Relaxed crystal structures

Y3IrGe3 (C2/m), relaxed in r2SCAN:
{"group": "C2/m", "cell": {"a": 10.587, "b": 4.272, "c": 13.98, "beta": 109.78}, "sites": [["Y", "4i", 0.0303, 0, 0.38], ["Y", "4i", 0.1026, 0, 0.9226], ["Y", "4i", 0.2427, 0, 0.2326], ["Ir", "4i", 0.2509, 0, 0.6114], ["Ge", "4i", 0.358, 0, 0.4619], ["Ge", "4i", 0.3817, 0, 0.9258], ["Ge", "4i", 0.4668, 0, 0.7683]]}

YIrSn (Pnma), relaxed in r2SCAN:
{"group": "Pnma", "cell": {"a": 6.998, "b": 4.549, "c": 7.995}, "sites": [["Y", "4c", 0.0204, 0.25, 0.1888], ["Ir", "4c", 0.2705, 0.25, 0.8973], ["Sn", "4c", 0.1654, 0.25, 0.5739]]}

Y2IrCu (P21/m), relaxed in r2SCAN:
{"group": "P2_1/m", "cell": {"a": 5.594, "b": 4.244, "c": 7.728, "beta": 110.58}, "sites": [["Y", "2e", 0.2159, 0.25, 0.4372], ["Y", "2e", 0.2256, 0.25, 0.9239], ["Ir", "2e", 0.6461, 0.25, 0.2841], ["Cu", "2e", 0.6518, 0.25, 0.7887]]}
